Relaxed structures from a DFT study of the surface groups on hydroxylated hexagonal La2O3(0001), with 10.0 OH per nm²

They can include metastable forms, forms that only their symmetry keeps from distorting, and reference structures, such as a clean host or a free molecule. Many lattices were held, and may come from another functional. Learned potentials proposed many of the starting structures, and made any amorphous part.

A slab (12 H, 36 La and 60 O atoms), relaxed in r2SCAN+rVV10 with the first 45 atoms held:
108
Lattice="11.7859 0 0 -5.893 10.2069 0 0 0 22" pbc="T T F"
O 1.963 1.134 4.75
O 5.892 1.134 4.75
O 9.82 1.134 4.75
O -0.001 4.536 4.75
O 3.927 4.536 4.75
O 7.856 4.536 4.75
O -1.966 7.938 4.75
O 1.963 7.938 4.75
O 5.891 7.938 4.75
La -0.001 2.267 5.353
La 3.928 2.267 5.353
La 7.856 2.267 5.353
La -1.965 5.67 5.353
La 1.963 5.67 5.353
La 5.892 5.67 5.353
La -3.93 9.072 5.353
La -0.001 9.072 5.353
La 3.928 9.072 5.353
O 3.926 0 6.856
O 7.855 0 6.856
O 11.784 0 6.856
O 1.962 3.402 6.856
O 5.891 3.402 6.856
O 9.82 3.402 6.856
O -0.002 6.805 6.856
O 3.926 6.805 6.856
O 7.855 6.805 6.856
La 1.96 1.131 8.335
La 5.888 1.131 8.335
La 9.817 1.131 8.335
La -0.005 4.533 8.335
La 3.924 4.533 8.335
La 7.853 4.533 8.335
La -1.969 7.936 8.335
La 1.96 7.936 8.335
La 5.888 7.936 8.335
O -0.004 2.265 8.991
O 3.924 2.265 8.991
O 7.853 2.265 8.991
O -1.969 5.668 8.991
O 1.96 5.668 8.991
O 5.889 5.668 8.991
O -3.933 9.07 8.991
O -0.004 9.07 8.991
O 3.924 9.07 8.991
O 5.885 7.935 10.713
O 5.879 1.048 10.761
O 1.891 1.157 10.79
O 9.889 1.181 10.795
O 7.779 4.574 10.831
O 3.972 4.57 10.859
O -1.914 7.878 10.872
O 1.942 7.905 10.88
O -0.002 4.561 11.008
La 3.905 2.212 11.427
La 7.85 2.221 11.435
La 0 9.072 11.409
La 0 2.248 11.547
La -2.066 5.631 11.502
La 2.041 5.644 11.501
La 5.886 5.783 11.485
La -3.961 9.073 11.495
La 3.988 9.114 11.496
O 5.844 2.774 12.96
O 6.037 9.865 12.995
O 8.144 0.252 13.144
O 2.482 3.172 13.078
O 9.17 3.263 13.096
O -4.043 7.139 13.058
O 4.044 7.296 13.072
O 3.632 0.13 13.159
H 5.876 3.649 13.426
O 0.047 8.668 13.742
O 1.741 5.795 13.891
O -1.666 5.853 13.876
O 5.841 5.189 13.984
O -0.105 2.358 14.084
La 1.919 1.277 14.448
La 5.895 0.775 14.512
La 5.896 7.828 14.494
La 9.62 1.424 14.61
La 3.682 4.566 14.613
La 8.059 4.729 14.567
La 2.107 7.99 14.643
La -1.995 8.013 14.667
La -0.002 4.625 14.914
O 4.15 2.238 15.461
O 7.394 2.508 15.481
O 4.34 9.448 15.538
O -4.086 9.395 15.644
O 3.899 6.597 15.981
O 0.076 6.879 16.028
O 1.84 3.537 16.149
O -1.909 3.627 16.138
O 7.927 6.664 16.073
O 1.679 9.915 16.144
O -1.124 9.652 16.309
H 4.011 2.232 16.413
H 7.502 2.228 16.397
H 3.834 9.393 16.359
H -4.081 8.89 16.464
H -1.873 10.073 16.742
H 0.942 9.763 16.754
H 3.89 6.716 16.935
H -0.033 7.355 16.857
H 7.977 6.552 17.027
H 1.909 3.482 17.105
H 9.631 3.609 17.067

A slab (12 H, 36 La and 60 O atoms), relaxed in rev-vdW-DF2 with the first 45 atoms held:
108
Lattice="11.7859 0 0 -5.893 10.2069 0 0 0 22" pbc="T T F"
O 1.963 1.134 4.75
O 5.892 1.134 4.75
O 9.82 1.134 4.75
O -0.001 4.536 4.75
O 3.927 4.536 4.75
O 7.856 4.536 4.75
O -1.966 7.938 4.75
O 1.963 7.938 4.75
O 5.891 7.938 4.75
La -0.001 2.267 5.353
La 3.928 2.267 5.353
La 7.856 2.267 5.353
La -1.965 5.67 5.353
La 1.963 5.67 5.353
La 5.892 5.67 5.353
La -3.93 9.072 5.353
La -0.001 9.072 5.353
La 3.928 9.072 5.353
O 3.926 0 6.856
O 7.855 0 6.856
O 11.784 0 6.856
O 1.962 3.402 6.856
O 5.891 3.402 6.856
O 9.82 3.402 6.856
O -0.002 6.805 6.856
O 3.926 6.805 6.856
O 7.855 6.805 6.856
La 1.96 1.131 8.335
La 5.888 1.131 8.335
La 9.817 1.131 8.335
La -0.005 4.533 8.335
La 3.924 4.533 8.335
La 7.853 4.533 8.335
La -1.969 7.936 8.335
La 1.96 7.936 8.335
La 5.888 7.936 8.335
O -0.004 2.265 8.991
O 3.924 2.265 8.991
O 7.853 2.265 8.991
O -1.969 5.668 8.991
O 1.96 5.668 8.991
O 5.889 5.668 8.991
O -3.933 9.07 8.991
O -0.004 9.07 8.991
O 3.924 9.07 8.991
O 5.885 7.939 10.719
O 5.879 1.046 10.761
O 1.894 1.155 10.795
O 9.888 1.182 10.802
O 7.777 4.573 10.833
O 3.975 4.568 10.863
O -1.917 7.877 10.878
O 1.944 7.904 10.885
O -0.003 4.563 11.013
La 3.91 2.212 11.434
La 7.845 2.222 11.442
La 0 9.069 11.415
La -2.067 5.629 11.512
La 2.042 5.644 11.508
La 5.887 5.785 11.493
La -3.961 9.073 11.504
La 3.987 9.117 11.503
La 0.003 2.25 11.55
O 5.844 2.753 12.971
O 6.035 9.869 13.006
O 2.496 3.171 13.094
O 9.153 3.269 13.113
O -4.048 7.145 13.076
O 4.044 7.305 13.089
O 3.63 0.127 13.176
O 8.142 0.25 13.158
H 5.875 3.646 13.432
O 0.045 8.666 13.754
O 1.741 5.796 13.899
O -1.672 5.853 13.888
O 5.839 5.177 13.982
O -0.105 2.371 14.078
La 5.895 0.776 14.532
La 1.92 1.279 14.459
La 5.892 7.839 14.509
La 9.622 1.43 14.617
La 3.679 4.568 14.638
La 8.057 4.733 14.596
La -1.998 8.017 14.686
La 2.107 7.993 14.662
La -0.003 4.632 14.938
O 4.149 2.239 15.489
O 7.398 2.506 15.51
O 4.346 9.463 15.567
O -4.086 9.405 15.668
O 3.901 6.595 16.006
O 7.918 6.667 16.107
O 0.074 6.872 16.053
O 1.832 3.542 16.178
O -1.899 3.625 16.165
O 1.677 9.9 16.177
O -1.116 9.644 16.342
H 7.507 2.22 16.435
H 3.821 9.412 16.39
H 4.006 2.233 16.451
H -4.095 8.899 16.499
H 0.923 9.75 16.785
H -1.868 10.07 16.786
H -0.038 7.344 16.896
H 3.893 6.719 16.97
H 1.891 3.487 17.146
H 9.653 3.596 17.107
H 7.968 6.547 17.07

A slab (12 H, 36 La and 60 O atoms), relaxed in PBEsol with the first 45 atoms held:
108
Lattice="11.7859 0 0 -5.893 10.2069 0 0 0 22" pbc="T T F"
O 1.963 1.134 4.75
O 5.892 1.134 4.75
O 9.82 1.134 4.75
O -0.001 4.536 4.75
O 3.927 4.536 4.75
O 7.856 4.536 4.75
O -1.966 7.938 4.75
O 1.963 7.938 4.75
O 5.891 7.938 4.75
La -0.001 2.267 5.353
La 3.928 2.267 5.353
La 7.856 2.267 5.353
La -1.965 5.67 5.353
La 1.963 5.67 5.353
La 5.892 5.67 5.353
La -3.93 9.072 5.353
La -0.001 9.072 5.353
La 3.928 9.072 5.353
O 3.926 0 6.856
O 7.855 0 6.856
O 11.784 0 6.856
O 1.962 3.402 6.856
O 5.891 3.402 6.856
O 9.82 3.402 6.856
O -0.002 6.805 6.856
O 3.926 6.805 6.856
O 7.855 6.805 6.856
La 1.96 1.131 8.335
La 5.888 1.131 8.335
La 9.817 1.131 8.335
La -0.005 4.533 8.335
La 3.924 4.533 8.335
La 7.853 4.533 8.335
La -1.969 7.936 8.335
La 1.96 7.936 8.335
La 5.888 7.936 8.335
O -0.004 2.265 8.991
O 3.924 2.265 8.991
O 7.853 2.265 8.991
O -1.969 5.668 8.991
O 1.96 5.668 8.991
O 5.889 5.668 8.991
O -3.933 9.07 8.991
O -0.004 9.07 8.991
O 3.924 9.07 8.991
O 5.879 1.049 10.723
O 5.879 7.938 10.682
O 1.898 1.148 10.762
O 9.889 1.19 10.774
O 3.968 4.567 10.833
O 7.778 4.578 10.792
O 1.94 7.907 10.844
O -1.914 7.874 10.854
O 0.003 4.56 10.973
La 3.913 2.205 11.404
La 7.838 2.226 11.412
La 0 9.079 11.368
La 0.013 2.246 11.492
La -2.07 5.623 11.461
La 2.047 5.651 11.454
La 5.889 5.787 11.453
La -3.969 9.063 11.464
La 3.987 9.121 11.455
O 5.834 2.739 12.931
O 6.021 9.837 12.943
O -4.078 7.132 13.004
O 4.045 7.319 13.013
O 3.624 0.105 13.121
O 8.128 0.306 13.088
O 2.517 3.127 13.063
O 9.13 3.292 13.072
H 5.877 3.651 13.378
O 0.069 8.684 13.684
O 1.768 5.759 13.831
O -1.685 5.853 13.823
O 5.842 5.143 13.913
O -0.099 2.358 13.994
La 1.928 1.253 14.402
La 5.859 7.862 14.421
La 5.921 0.773 14.475
La 9.626 1.447 14.522
La 8.058 4.75 14.539
La 3.685 4.523 14.574
La -1.979 8.03 14.559
La 2.107 7.958 14.588
La 0 4.625 14.837
O 4.144 2.194 15.426
O 7.434 2.491 15.432
O 4.259 9.445 15.45
O -4.059 9.37 15.557
O 3.908 6.572 15.879
O 0.112 6.856 15.921
O -3.852 6.738 16.025
O 1.829 3.515 16.058
O -1.89 3.652 16.054
O 1.667 9.865 16.095
H -4.03 8.628 16.201
H 3.642 9.466 16.215
O -1.071 9.579 16.242
H 3.971 2.191 16.383
H 7.538 2.185 16.352
H -0.059 7.406 16.706
H 0.878 9.693 16.658
H -1.844 9.974 16.682
H 3.919 6.755 16.833
H 1.862 3.471 17.027
H 9.67 3.578 16.995
H -3.781 6.55 16.976
